Relaxed structures from a DFT study of an O vacancy holding one H in amorphous In-Ga oxide (In:Ga = 3:1)

They can include metastable forms and reference structures, such as a clean host or a free molecule. Learned potentials proposed many of the starting structures, and made any amorphous part.

A periodic cell (Ga18HIn54O107, charge +1), relaxed in r2SCAN:
180
Lattice="13.2593 0 0 0 13.2593 0 0 0 13.2593" pbc="T T T"
O 1.62 7.733 0.113
In 4.977 10.45 0.068
O 9.795 12.464 0.079
In 4.642 1.193 0.303
Ga 5.401 4.492 0.415
O 0.182 0.004 0.539
In 3.503 7.065 0.518
In 8.526 10.644 0.49
O 1.521 2.339 0.598
O 0.206 4.866 0.767
O 11.45 6.869 0.802
Ga 1.885 4.115 0.935
O 5.373 6.257 0.863
In 11.665 11.661 0.85
O 7.234 4.104 0.984
O 10.4 9.784 0.995
Ga 1.51 11.947 1.042
O 3.209 13.193 1.127
O 10.144 4.538 1.176
O 8.752 6.756 1.256
In 6.841 7.602 1.295
O 4.766 3.039 1.406
O 11.851 2.217 1.506
O 0.141 10.641 1.468
O 6.185 0.517 1.564
O 8.797 1.121 1.947
Ga 8.486 5.032 2.137
O 4.649 10.627 2.074
In 7.059 2.333 2.208
In 10.5 8.134 2.24
In 0.434 1.407 2.273
In 12.015 5.234 2.282
O 7.883 11.239 2.373
O 2.524 4.646 2.584
O 3.232 7.464 2.586
In 5.968 12.049 2.849
O 11.143 12.403 2.786
Ga 2.997 0.179 2.932
In 10.318 2.436 2.866
O 1.404 12.47 2.905
O 6.195 8.418 3.026
O 0.212 6.515 3.217
O 2.43 1.867 3.342
O 8.566 3.534 3.284
Ga 2.01 6.283 3.322
In 9.016 12.709 3.293
In 3.987 3.316 3.494
In 4.163 9.085 3.509
O 10.721 6.466 3.569
In 0.157 10.533 3.562
O 11.602 3.86 3.787
O 7.657 5.903 3.755
O 11.67 9.166 3.759
O 6.063 2.53 3.982
O 4.382 13.011 4.006
O 12.855 1.398 4.206
O 1.974 9.612 4.204
O 5.004 4.951 4.354
O 8.756 8.266 4.372
O 7.056 12.918 4.44
Ga 11.739 13.194 4.354
O 10.127 1.016 4.48
Ga 6.956 7.605 4.517
In 12.392 7.022 4.929
In 10.054 9.761 4.947
In 6.931 4.235 4.968
Ga 12.651 3.185 5.119
O 2.371 6.289 5.139
O 4.708 10.366 5.079
O 9.439 11.682 5.109
O 1.231 3.356 5.244
In 9.322 6.231 5.228
O 12.651 11.809 5.16
O 5.176 7.721 5.298
Ga 4.203 6.172 5.421
In 5.863 1.129 5.542
O 4.071 2.373 5.64
In 3.497 11.932 5.61
Ga 2.279 1.968 5.792
O 2.06 0.185 5.895
Ga 1.68 9.081 5.946
O 8.8 4.082 6.035
O 12.855 5.17 6.066
O 13.204 8.542 6.067
In 9.509 2.06 6.172
In 7.672 11.939 6.247
O 7.461 6.651 6.308
O 11.52 2.743 6.533
O 10.844 6.922 6.457
O 7.727 0.821 6.739
In 1.595 4.874 6.703
O 1.96 10.864 6.736
O 5.12 12.77 6.764
H 11.198 0.038 6.924
O 6.363 3.251 6.863
In 5.162 9.318 6.851
O 7.198 9.984 6.861
In 0.512 12.469 6.857
O 10.337 9.83 6.976
O 3.927 5.347 7.072
O 3.036 8.472 7.065
O 2.324 2.856 7.579
In 4.44 3.385 7.624
In 11.447 5.046 7.603
In 11.845 8.641 7.858
In 10.822 11.759 7.907
Ga 7.098 6.92 8.105
In 7.945 3.765 8.213
O 9.575 2.012 8.312
O 12.827 11.273 8.269
O 8.721 11.918 8.253
O 0.329 0.723 8.422
O 5.471 7.842 8.383
In 11.717 1.718 8.495
O 1.615 5.853 8.522
In 3.447 6.902 8.48
In 8.613 9.725 8.474
O 4.399 10.548 8.506
Ga 4.653 12.402 8.501
O 9.624 4.893 8.594
O 0.487 8.761 8.685
In 2.217 9.966 8.676
In 8.08 0.671 8.939
O 12.35 3.65 8.953
O 6.779 5.349 9.041
O 11.727 6.717 9.088
O 8.475 7.693 9.142
O 3.042 12.96 9.132
In 2.12 1.599 9.32
O 10.66 9.781 9.437
O 5.986 13.247 9.53
O 4.228 2.616 9.568
O 11.214 13.111 9.704
O 7.19 2.506 9.829
In 0.449 7.073 9.78
O 2.951 8.426 10.032
O 6.997 9.903 10.011
O 4.115 5.746 10.094
In 9.905 6.157 10.151
In 13.152 12.181 10.165
In 4.984 9 10.361
O 1.581 10.838 10.483
Ga 5.493 1.64 10.561
Ga 5.877 5.728 10.62
In 12.945 3.991 10.847
O 1.591 2.952 10.853
In 6.744 11.746 10.918
O 8.322 13.139 10.907
In 2.855 4.521 11.034
O 1.207 0.284 11.139
O 0.935 5.65 11.249
O 6.222 7.421 11.163
In 7.992 8.491 11.339
O 4.75 11.02 11.276
In 10.131 12.214 11.26
In 2.984 12.312 11.267
In 11.18 9.312 11.447
O 13.029 8.3 11.521
O 4.087 0.802 11.617
O 8.675 5.313 11.747
O 9.195 10.284 11.685
O 12.383 2.202 11.807
In 7.729 3.434 11.838
O 5.778 4.351 11.84
O 9.91 7.584 11.759
O 11.353 5.014 11.903
O 11.986 11.291 11.852
In 1.898 9.264 11.983
O 6.42 1.718 12.299
Ga 0.629 1.383 12.503
O 9.206 2.172 12.498
O 4.059 8.721 12.573
In 13.194 6.65 12.913
Ga 9.978 6.021 13.047
O 2.5 11.062 13.008
O 6.821 11.868 12.996
In 10.964 3.046 13.061
O 3.208 4.902 13.092
In 8.038 0.495 13.2
O 7.044 9.154 13.229

A periodic cell (Ga18HIn54O107, charge +1), relaxed in HSE06:
180
Lattice="13.2593 0 0 0 13.2593 0 0 0 13.2593" pbc="T T T"
O 1.616 7.738 0.074
In 5.043 10.406 0.064
O 9.795 12.462 0.07
In 4.673 1.217 0.283
Ga 5.464 4.5 0.429
In 3.484 7.065 0.538
In 8.532 10.646 0.488
O 0.158 13.257 0.53
O 1.478 2.348 0.627
O 0.211 4.904 0.798
O 5.365 6.267 0.85
O 11.449 6.88 0.79
In 11.649 11.648 0.861
Ga 1.873 4.124 0.95
O 7.242 4.104 1.044
Ga 1.488 11.96 1.042
O 10.379 9.806 1.05
O 3.237 13.244 1.115
O 10.158 4.555 1.185
O 8.748 6.747 1.256
In 6.848 7.584 1.301
O 4.748 3.062 1.373
O 6.218 0.55 1.538
O 11.836 2.214 1.513
O 0.126 10.668 1.509
O 8.819 1.114 1.957
O 4.699 10.617 2.057
In 7.112 2.331 2.23
Ga 8.514 5.031 2.155
In 10.552 8.139 2.23
In 0.408 1.381 2.268
In 12.011 5.246 2.286
O 7.874 11.272 2.346
O 2.544 4.657 2.584
O 3.205 7.483 2.595
In 5.974 12.082 2.811
O 11.143 12.422 2.786
Ga 3.012 0.218 2.909
In 10.343 2.425 2.896
O 1.398 12.554 2.868
O 6.184 8.371 3.029
O 0.213 6.5 3.25
O 8.608 3.527 3.292
Ga 2.011 6.273 3.345
In 9.026 12.702 3.282
O 2.474 1.892 3.406
In 4.026 3.34 3.467
In 4.176 9.088 3.491
O 10.727 6.492 3.575
In 0.127 10.525 3.583
O 11.619 3.873 3.787
O 7.673 5.885 3.776
O 11.647 9.194 3.759
O 6.084 2.53 3.976
O 4.377 12.983 3.978
O 12.835 1.407 4.184
O 1.935 9.637 4.213
O 5.018 4.943 4.38
O 8.721 8.258 4.441
O 7.048 12.907 4.431
Ga 11.738 13.192 4.362
O 10.126 1.006 4.5
Ga 6.94 7.578 4.533
In 6.94 4.226 4.985
In 12.402 6.97 4.96
In 10.037 9.741 4.951
Ga 12.649 3.182 5.122
O 4.641 10.336 5.087
O 9.423 11.654 5.073
O 1.216 3.36 5.25
In 9.311 6.245 5.234
O 2.382 6.253 5.153
O 12.677 11.83 5.16
O 5.176 7.711 5.315
Ga 4.207 6.16 5.446
In 5.855 1.102 5.519
O 4.102 2.356 5.64
In 3.478 11.935 5.593
Ga 2.3 1.966 5.695
O 2.056 0.188 5.881
O 8.804 4.067 6.04
Ga 1.664 9.098 5.953
O 12.859 5.16 6.116
O 13.196 8.514 6.063
In 9.505 2.06 6.177
In 7.699 11.947 6.232
O 7.451 6.619 6.322
O 11.518 2.73 6.526
O 10.841 6.89 6.456
O 7.706 0.816 6.73
In 1.599 4.847 6.73
In 5.141 9.325 6.847
O 1.956 10.871 6.753
O 5.074 12.773 6.752
O 6.367 3.288 6.868
O 7.169 10.024 6.873
In 0.523 12.488 6.873
H 11.237 13.252 6.941
O 10.349 9.824 6.968
O 3.932 5.346 7.097
O 3.01 8.473 7.076
O 2.334 2.862 7.542
In 4.437 3.367 7.594
In 11.429 5.018 7.617
In 11.827 8.606 7.832
In 10.858 11.724 7.96
Ga 7.081 6.922 8.107
In 7.926 3.778 8.206
O 8.754 11.919 8.223
O 9.593 1.97 8.294
O 12.871 11.304 8.305
O 0.342 0.75 8.411
O 5.46 7.851 8.368
In 11.724 1.696 8.476
O 1.607 5.87 8.531
In 3.437 6.905 8.488
In 8.598 9.742 8.455
O 4.394 10.546 8.512
Ga 4.637 12.404 8.489
O 9.613 4.873 8.602
O 0.454 8.758 8.684
In 2.19 9.956 8.682
In 8.095 0.656 8.921
O 12.306 3.628 8.967
O 6.798 5.369 9.076
O 11.689 6.713 9.079
O 8.463 7.717 9.119
O 3.044 12.965 9.154
In 2.14 1.618 9.288
O 10.65 9.795 9.414
O 4.26 2.536 9.494
O 5.998 13.223 9.51
O 11.238 13.093 9.731
O 7.217 2.495 9.802
In 0.401 7.071 9.767
O 2.971 8.44 10.032
O 7.017 9.931 10.016
O 4.104 5.73 10.096
In 9.851 6.174 10.124
In 13.168 12.178 10.204
In 4.995 9.036 10.306
Ga 5.499 1.609 10.53
O 1.599 10.829 10.494
Ga 5.86 5.749 10.633
O 1.598 2.986 10.798
In 12.916 3.966 10.845
In 6.736 11.765 10.918
O 8.338 13.12 10.882
In 2.77 4.606 11.048
O 6.213 7.46 11.13
O 1.213 0.289 11.154
O 0.866 5.651 11.232
In 7.985 8.511 11.338
O 4.76 11.005 11.297
In 10.135 12.199 11.266
In 2.99 12.318 11.278
In 11.181 9.298 11.399
O 12.997 8.277 11.506
O 4.123 0.775 11.617
O 8.694 5.287 11.732
O 9.89 7.577 11.734
O 9.22 10.263 11.701
O 12.386 2.208 11.836
In 7.743 3.416 11.771
O 5.827 4.38 11.86
O 11.356 4.978 11.939
O 11.976 11.267 11.857
In 1.943 9.276 11.99
O 6.439 1.716 12.259
Ga 0.614 1.37 12.52
O 9.194 2.186 12.522
O 4.048 8.722 12.615
In 13.189 6.656 12.91
Ga 9.981 6.006 13.035
O 2.467 11.091 13.009
O 6.846 11.867 12.983
In 10.955 3.046 13.077
O 3.143 4.943 13.084
In 8.05 0.501 13.199
O 7.055 9.145 13.246

A periodic cell (Ga18HIn54O107, charge +1), relaxed in r2SCAN:
180
Lattice="13.2593 0 0 0 13.2593 0 0 0 13.2593" pbc="T T T"
O 1.616 7.698 0.129
In 4.952 10.444 0.087
O 9.797 12.436 0.052
In 4.642 1.169 0.312
Ga 5.394 4.47 0.415
O 0.195 -0.001 0.51
O 1.526 2.341 0.542
In 3.499 7.049 0.546
In 8.523 10.641 0.499
O 0.216 4.86 0.809
O 11.453 6.86 0.798
In 11.682 11.679 0.804
Ga 1.893 4.108 0.941
O 5.363 6.227 0.892
O 10.438 9.729 0.887
O 7.23 4.07 0.97
Ga 1.511 11.93 1.041
O 3.211 13.155 1.124
O 10.143 4.52 1.171
O 8.736 6.729 1.259
In 6.829 7.584 1.293
O 4.759 3.021 1.408
O 11.857 2.2 1.473
O 0.133 10.626 1.463
O 6.155 0.499 1.603
O 8.786 1.07 1.951
Ga 8.476 4.998 2.123
O 4.643 10.605 2.099
In 0.471 1.415 2.212
In 7.056 2.305 2.212
In 10.49 8.127 2.216
In 11.997 5.241 2.284
O 7.91 11.183 2.407
O 2.516 4.642 2.594
O 3.206 7.454 2.612
In 10.317 2.405 2.83
In 5.978 12.018 2.845
O 11.13 12.356 2.754
Ga 3.006 0.145 2.933
O 1.407 12.445 2.901
O 6.173 8.367 3.037
O 2.454 1.848 3.288
O 8.575 3.498 3.263
Ga 1.989 6.271 3.348
O 0.187 6.491 3.286
In 9.022 12.671 3.326
In 3.977 3.303 3.492
O 10.697 6.455 3.536
In 4.161 9.059 3.535
In 0.154 10.489 3.553
O 11.579 3.843 3.781
O 7.631 5.84 3.751
O 11.618 9.138 3.79
O 6.058 2.516 3.99
O 4.379 12.982 4.029
O 12.893 1.408 4.137
O 1.969 9.604 4.249
Ga 11.812 13.18 4.247
O 4.975 4.923 4.383
O 8.712 8.2 4.384
O 7.06 12.876 4.443
O 10.161 0.98 4.458
Ga 6.93 7.535 4.521
In 12.335 7.087 4.943
Ga 12.734 3.276 5.048
In 6.907 4.21 5.006
In 9.973 9.673 5.013
O 4.714 10.337 5.106
O 12.654 11.791 5.127
O 1.312 3.358 5.207
In 9.309 6.129 5.186
O 2.345 6.289 5.167
O 9.416 11.644 5.188
O 5.17 7.683 5.318
Ga 4.176 6.147 5.445
In 5.826 1.079 5.509
In 3.478 11.891 5.62
O 4.078 2.332 5.679
Ga 2.287 1.943 5.843
O 2.044 0.161 5.906
O 8.84 3.982 6.02
Ga 1.672 9.063 5.993
O 12.796 5.029 6.08
O 13.183 8.56 6.133
H 11.964 1.428 6.216
In 9.431 1.95 6.157
O 7.438 6.537 6.304
In 7.562 11.889 6.282
O 11.724 2.342 6.437
O 10.793 6.866 6.393
O 7.666 0.798 6.743
In 1.586 4.853 6.718
O 1.943 10.858 6.784
O 5.149 12.701 6.76
O 6.369 3.278 6.893
In 5.194 9.277 6.868
O 7.233 9.917 6.898
In 0.486 12.432 6.873
O 10.337 9.895 7.019
O 3.887 5.317 7.091
O 3.058 8.47 7.08
In 10.711 12.094 7.325
O 2.302 2.833 7.597
In 4.445 3.369 7.648
In 11.465 5.25 7.679
In 11.993 9.091 8.015
Ga 7.099 6.897 8.098
In 7.969 3.759 8.223
O 12.602 11.258 8.207
O 8.724 11.939 8.236
O 9.578 2.011 8.281
O 0.307 0.665 8.449
O 5.466 7.799 8.399
O 1.557 5.89 8.493
In 3.426 6.892 8.496
In 8.712 9.754 8.537
O 4.452 10.531 8.517
Ga 4.677 12.388 8.509
O 9.63 4.917 8.594
In 11.68 1.69 8.744
O 0.617 8.796 8.725
In 2.336 9.988 8.717
O 12.304 3.656 8.896
In 8.074 0.656 8.952
O 6.798 5.333 9.061
O 3.052 12.917 9.121
O 11.724 6.748 9.162
O 8.445 7.692 9.151
In 2.112 1.549 9.327
O 5.985 13.235 9.546
O 4.219 2.585 9.577
O 10.642 9.618 9.6
O 7.195 2.487 9.835
In 0.432 7.101 9.796
O 11.232 13.173 9.805
O 6.99 9.894 10.021
O 4.107 5.696 10.072
In 9.85 6.231 10.132
O 2.989 8.413 10.067
In 13.098 12.136 10.128
In 5.007 8.972 10.394
O 1.558 10.836 10.48
Ga 5.494 1.622 10.575
Ga 5.867 5.705 10.615
O 1.571 2.94 10.824
In 12.945 4.024 10.791
In 6.735 11.728 10.948
O 8.314 13.119 10.917
O 1.196 0.26 11.109
In 2.868 4.478 11.051
O 0.962 5.643 11.233
O 6.215 7.384 11.202
In 10.114 12.141 11.206
O 4.737 11.005 11.291
In 2.966 12.298 11.277
In 7.968 8.488 11.356
O 4.077 0.788 11.624
O 13.036 8.29 11.551
In 11.15 9.268 11.633
O 12.379 2.211 11.731
O 8.71 5.268 11.733
O 9.135 10.28 11.702
In 7.727 3.419 11.845
O 5.767 4.328 11.839
O 9.862 7.559 11.819
O 11.412 5.011 11.947
O 11.979 11.258 11.86
In 1.884 9.238 11.998
O 6.423 1.694 12.311
Ga 0.624 1.387 12.445
O 9.22 2.171 12.5
O 4.057 8.702 12.606
In 13.195 6.604 12.905
In 10.986 3.052 13.031
Ga 9.975 5.993 13.047
O 2.494 11.033 13.011
O 6.805 11.869 13.029
O 3.215 4.883 13.097
In 8.072 0.484 13.181
O 7.027 9.152 13.25

A periodic cell (Ga18HIn54O107, charge +1), relaxed in HSE06:
180
Lattice="13.2593 0 0 0 13.2593 0 0 0 13.2593" pbc="T T T"
O 1.61 7.705 0.093
In 5.02 10.397 0.076
O 9.797 12.432 0.06
In 4.668 1.192 0.289
Ga 5.443 4.481 0.425
In 8.531 10.638 0.494
O 0.171 13.249 0.501
O 1.49 2.349 0.583
In 3.477 7.054 0.567
O 11.453 6.873 0.803
In 11.658 11.632 0.824
O 0.235 4.915 0.865
O 5.352 6.241 0.874
Ga 1.884 4.115 0.965
O 7.232 4.074 1.024
O 10.391 9.76 1.003
Ga 1.487 11.943 1.038
O 3.243 13.194 1.109
O 10.152 4.534 1.199
O 8.732 6.723 1.265
In 6.836 7.569 1.289
O 4.737 3.043 1.373
O 11.841 2.184 1.496
O 0.122 10.646 1.511
O 6.184 0.529 1.57
O 8.801 1.072 1.955
Ga 8.499 4.998 2.143
O 4.694 10.592 2.076
In 0.449 1.384 2.22
In 7.098 2.306 2.225
In 10.507 8.115 2.226
In 11.997 5.265 2.303
O 7.893 11.222 2.376
O 2.538 4.66 2.603
O 3.178 7.474 2.623
In 5.98 12.051 2.801
O 11.126 12.363 2.76
Ga 3.019 0.184 2.904
In 10.335 2.41 2.862
O 1.397 12.537 2.858
O 6.169 8.322 3.035
O 8.599 3.49 3.273
O 0.184 6.489 3.346
In 9.024 12.674 3.305
O 2.495 1.871 3.352
Ga 1.987 6.267 3.378
In 4.009 3.326 3.462
In 4.182 9.06 3.511
O 10.695 6.473 3.56
In 0.115 10.461 3.577
O 11.602 3.856 3.78
O 7.649 5.822 3.776
O 11.6 9.142 3.806
O 6.067 2.513 3.977
O 4.371 12.951 3.999
O 12.881 1.411 4.133
O 1.939 9.635 4.251
Ga 11.808 13.181 4.251
O 4.987 4.911 4.409
O 8.688 8.19 4.439
O 7.042 12.867 4.429
O 10.152 0.979 4.466
Ga 6.921 7.506 4.53
In 6.916 4.193 5.012
In 12.331 7.055 4.995
In 9.947 9.676 4.985
Ga 12.735 3.288 5.062
O 4.651 10.304 5.112
O 9.382 11.632 5.145
O 12.676 11.803 5.123
O 1.302 3.37 5.21
In 9.299 6.137 5.214
O 2.361 6.264 5.188
O 5.175 7.67 5.33
In 5.814 1.052 5.478
Ga 4.185 6.134 5.471
In 3.464 11.893 5.601
O 4.106 2.309 5.684
Ga 2.304 1.945 5.761
O 2.048 0.163 5.891
O 8.835 3.961 6.013
Ga 1.68 9.086 5.991
O 12.803 5.013 6.133
O 13.187 8.575 6.121
H 11.921 1.435 6.193
In 9.414 1.943 6.157
O 7.432 6.52 6.32
In 7.559 11.894 6.263
O 11.708 2.35 6.418
O 10.797 6.808 6.418
O 7.643 0.792 6.726
In 1.593 4.833 6.746
O 5.121 12.691 6.743
O 1.94 10.868 6.802
O 6.367 3.31 6.894
In 5.182 9.277 6.861
O 7.21 9.945 6.899
In 0.499 12.457 6.878
O 10.348 9.937 6.97
O 3.893 5.314 7.118
O 3.044 8.473 7.09
In 10.696 12.143 7.231
O 2.307 2.83 7.558
In 4.438 3.347 7.618
In 11.44 5.183 7.706
In 12.047 9.233 7.944
Ga 7.084 6.89 8.103
In 7.938 3.756 8.219
O 12.601 11.316 8.218
O 8.742 11.938 8.196
O 9.577 1.972 8.262
O 5.456 7.805 8.386
O 0.331 0.663 8.453
O 1.559 5.91 8.501
In 3.42 6.894 8.508
In 8.725 9.759 8.497
O 4.452 10.528 8.518
Ga 4.667 12.389 8.495
O 9.584 4.898 8.583
In 11.676 1.63 8.714
O 0.601 8.796 8.727
In 2.334 9.981 8.721
In 8.085 0.634 8.933
O 12.252 3.587 8.914
O 6.798 5.345 9.091
O 8.429 7.708 9.131
O 3.062 12.924 9.139
In 2.135 1.571 9.31
O 11.711 6.55 9.269
O 4.253 2.497 9.498
O 10.65 9.536 9.517
O 6.004 13.206 9.524
O 7.216 2.469 9.816
In 0.372 7.097 9.773
O 11.291 13.216 9.919
O 7.024 9.917 10.023
O 4.09 5.694 10.092
In 9.786 6.225 10.109
O 3.017 8.435 10.068
In 13.123 12.162 10.152
In 5.031 9.002 10.343
Ga 5.503 1.591 10.544
O 1.568 10.842 10.473
Ga 5.848 5.724 10.631
O 1.574 2.991 10.759
In 12.895 4.011 10.784
In 6.736 11.741 10.941
O 8.334 13.098 10.892
O 1.22 0.281 11.127
In 2.765 4.582 11.074
O 0.886 5.649 11.222
O 6.217 7.421 11.17
In 10.134 12.157 11.24
In 7.978 8.507 11.349
O 4.754 10.988 11.306
In 2.974 12.301 11.284
O 13.028 8.275 11.534
In 11.165 9.242 11.519
O 4.119 0.759 11.62
O 8.737 5.238 11.726
O 9.196 10.256 11.703
O 12.398 2.234 11.785
In 7.742 3.399 11.794
O 9.854 7.549 11.799
O 5.819 4.357 11.859
O 11.971 11.217 11.86
O 11.426 4.962 12.033
In 1.916 9.248 11.996
O 6.442 1.693 12.277
Ga 0.61 1.373 12.474
O 9.21 2.178 12.527
O 4.045 8.704 12.644
In 13.188 6.611 12.909
Ga 9.993 5.976 13.041
O 2.453 11.058 13.001
O 6.837 11.862 13.009
In 10.981 3.041 13.066
O 3.157 4.922 13.099
In 8.078 0.487 13.185
O 7.044 9.143 13.255

A periodic cell (Ga18HIn54O107, charge +1), relaxed in r2SCAN:
180
Lattice="13.2593 0 0 0 13.2593 0 0 0 13.2593" pbc="T T T"
O 1.612 7.707 0.114
In 4.958 10.45 0.089
O 9.792 12.437 0.052
In 4.635 1.165 0.322
Ga 5.374 4.474 0.395
O 0.206 0.01 0.523
In 3.495 7.06 0.543
In 8.512 10.638 0.483
O 1.542 2.351 0.551
O 0.193 4.852 0.78
O 11.434 6.864 0.791
In 11.687 11.692 0.808
Ga 1.881 4.126 0.924
O 7.219 4.066 0.939
O 5.353 6.226 0.885
O 10.439 9.723 0.864
O 10.133 4.524 1.139
Ga 1.517 11.934 1.068
O 8.719 6.726 1.237
O 3.196 13.178 1.158
In 6.817 7.584 1.296
O 4.752 3.027 1.403
O 11.847 2.209 1.476
O 0.129 10.636 1.482
O 6.143 0.495 1.616
O 8.781 1.083 1.914
Ga 8.465 4.99 2.09
O 4.627 10.613 2.101
In 0.471 1.438 2.206
In 7.045 2.307 2.191
In 10.451 8.125 2.226
In 11.99 5.218 2.282
O 7.87 11.188 2.368
O 2.502 4.639 2.584
O 3.195 7.457 2.606
In 10.31 2.387 2.84
O 11.137 12.366 2.751
In 5.957 12.019 2.866
O 1.401 12.447 2.927
Ga 2.99 0.158 2.969
O 6.139 8.362 3.03
O 8.571 3.491 3.234
O 0.184 6.503 3.233
In 9.016 12.658 3.225
O 2.429 1.861 3.337
Ga 1.979 6.269 3.334
In 3.971 3.305 3.48
O 10.692 6.423 3.509
In 4.138 9.066 3.536
In 0.118 10.485 3.572
O 7.594 5.816 3.715
O 11.551 3.832 3.795
O 11.619 9.1 3.799
O 6.05 2.51 3.975
O 4.383 13.002 4.048
O 12.883 1.42 4.111
O 8.692 8.178 4.234
Ga 11.82 13.214 4.248
O 1.945 9.602 4.251
O 4.953 4.927 4.377
O 10.118 0.89 4.453
Ga 6.916 7.518 4.499
O 7.091 12.849 4.453
In 12.378 7.082 4.924
In 6.872 4.204 4.992
O 9.34 11.374 5.016
Ga 12.622 3.151 5.104
In 9.305 6.046 5.119
O 4.707 10.351 5.103
O 12.617 11.815 5.142
O 2.321 6.277 5.156
In 10.048 9.298 5.22
O 1.195 3.351 5.268
O 5.15 7.686 5.307
Ga 4.152 6.154 5.439
In 5.849 1.102 5.519
H 10.082 11.801 5.481
In 3.484 11.91 5.641
O 4.063 2.345 5.664
Ga 2.263 1.966 5.82
O 2.045 0.176 5.909
O 8.797 4.012 5.981
Ga 1.653 9.088 6.003
O 12.776 5.197 6.066
O 13.158 8.601 6.137
In 9.508 1.987 6.157
O 7.455 6.59 6.268
O 10.696 7.071 6.272
In 7.53 11.898 6.318
O 11.553 2.507 6.464
O 7.709 0.802 6.725
In 1.537 4.867 6.72
O 1.939 10.879 6.784
O 5.18 12.713 6.768
O 6.354 3.253 6.883
In 5.189 9.276 6.856
O 7.244 9.911 6.883
In 0.474 12.457 6.862
O 3.878 5.332 7.086
O 3.049 8.482 7.072
O 10.345 9.978 7.099
O 2.299 2.847 7.591
In 4.426 3.382 7.636
In 11.435 5.283 7.621
In 10.771 12.17 7.744
Ga 7.115 6.914 8.073
In 11.998 9.101 8.07
In 7.967 3.761 8.207
O 9.538 2.061 8.313
O 12.697 11.259 8.271
O 8.646 11.944 8.283
O 0.313 0.69 8.441
O 5.474 7.807 8.384
In 11.724 1.788 8.496
O 9.602 4.996 8.515
O 1.564 5.883 8.509
In 3.419 6.906 8.486
O 4.451 10.546 8.499
Ga 4.677 12.4 8.516
In 8.686 9.77 8.569
O 0.636 8.784 8.728
In 2.331 10.008 8.719
O 12.315 3.742 8.887
In 8.053 0.696 8.96
O 6.799 5.346 9.028
O 11.691 6.845 9.075
O 8.454 7.709 9.146
O 3.048 12.924 9.124
In 2.122 1.567 9.321
O 4.207 2.59 9.568
O 10.651 9.766 9.639
O 5.976 13.253 9.557
O 11.21 13.164 9.728
O 7.166 2.513 9.84
In 0.405 7.086 9.787
O 6.977 9.89 10.03
O 4.106 5.704 10.054
In 9.867 6.223 10.124
O 2.997 8.427 10.06
In 13.122 12.169 10.17
In 5.005 8.972 10.393
O 1.571 10.842 10.499
Ga 5.479 1.643 10.583
Ga 5.867 5.703 10.589
O 1.571 2.948 10.827
In 12.935 4.006 10.798
In 6.734 11.734 10.937
O 8.317 13.128 10.918
In 2.847 4.507 11.032
O 1.208 0.276 11.119
O 0.935 5.649 11.235
O 6.207 7.378 11.192
In 10.114 12.14 11.202
O 4.735 11.009 11.287
In 2.975 12.304 11.287
In 7.959 8.474 11.361
O 13.014 8.297 11.541
O 4.066 0.804 11.634
O 8.688 5.29 11.71
In 11.139 9.291 11.673
O 9.111 10.285 11.703
O 12.387 2.215 11.768
In 7.717 3.435 11.847
O 5.753 4.331 11.82
O 9.862 7.571 11.796
O 11.376 5.03 11.89
O 11.984 11.297 11.877
In 1.892 9.249 11.995
O 6.413 1.704 12.319
Ga 0.636 1.397 12.46
O 9.213 2.177 12.473
O 4.055 8.712 12.607
In 13.181 6.625 12.909
In 10.97 3.051 13.028
Ga 9.969 6.003 13.031
O 2.497 11.047 13.026
O 6.793 11.878 13.014
O 3.205 4.897 13.083
In 8.067 0.489 13.15
O 7.014 9.149 13.246
